Relaxed point defects in Zr3NiAs2 (Pnma)

Each is one defect in a periodic cell, named by the atoms that it adds and removes. Nearby atoms may have rearranged, and its site needn't be the most stable one. Unless it was free, the lattice is the bulk crystal's, which may come from another functional.

One interstitial Se atom (As24Ni12SeZr36), relaxed in r2SCAN with the lattice free:
73
Lattice="-0.1447 -0.0001 10.7254 10.8882 0.0001 -0.1499 -0.0001 11.3117 0.0001" pbc="T T T"
Zr 4.136 0.932 0.644
Zr 4.188 4.721 0.667
Zr 4.188 8.455 0.667
Ni 6.792 0.932 1.15
Zr 0.624 0.932 1.216
Zr 0.599 4.722 1.24
Zr 0.599 8.454 1.24
Ni 7.033 4.666 1.572
Ni 7.033 8.51 1.572
Zr 8.899 2.871 1.676
Zr 8.899 10.305 1.676
Zr 8.763 6.588 1.778
As 5.616 2.826 1.997
As 5.719 6.588 2.019
As 5.616 10.35 1.997
Se 7.927 0.932 3.061
Zr 3.082 6.588 3.07
Zr 3.1 2.863 3.156
Zr 3.1 10.313 3.156
As 0.253 2.85 3.294
As 0.192 6.588 3.311
As 0.253 10.326 3.294
Ni 1.376 0.932 3.942
Ni 1.293 4.732 4.054
Zr 5.872 4.674 4.068
Ni 1.293 8.444 4.054
Zr 5.872 8.502 4.068
Zr 5.646 0.932 4.222
Zr 9.359 4.69 4.461
Zr 9.359 8.486 4.461
Zr 9.777 0.932 4.666
As 3.253 4.724 5.336
As 3.253 8.452 5.336
As 7.308 6.588 5.45
As 3.142 0.932 5.451
As 7.233 2.875 5.594
As 7.233 10.3 5.594
Zr 1.179 2.859 6.029
Zr 1.17 6.588 6.011
Zr 1.179 10.317 6.029
Ni 9.381 6.588 6.434
Ni 9.37 2.811 6.472
Ni 9.37 10.365 6.472
Zr 4.685 2.832 6.707
Zr 4.748 6.588 6.676
Zr 4.685 10.344 6.707
As 10.489 4.712 7.179
As 10.489 8.464 7.179
As 10.547 0.932 7.273
Zr 7.674 0.932 7.607
Zr 7.638 4.744 7.617
Zr 7.638 8.432 7.617
Zr 2.229 0.932 8.419
Zr 2.174 4.696 8.456
Zr 2.174 8.48 8.456
As 5.084 0.932 8.684
As 5.053 4.712 8.695
As 5.053 8.464 8.695
Zr 10.265 2.853 9.217
Zr 10.289 6.588 9.213
Zr 10.265 10.323 9.217
Ni 3.886 6.588 9.341
Ni 3.93 2.81 9.408
Ni 3.93 10.366 9.408
Zr 6.608 2.851 10.023
Zr 6.608 10.325 10.023
Zr 6.575 6.588 10.059
As 8.691 0.932 10.364
As 8.649 4.743 10.398
As 8.649 8.433 10.398
As 1.967 2.835 10.649
As 1.967 10.341 10.649
As 1.996 6.588 10.685
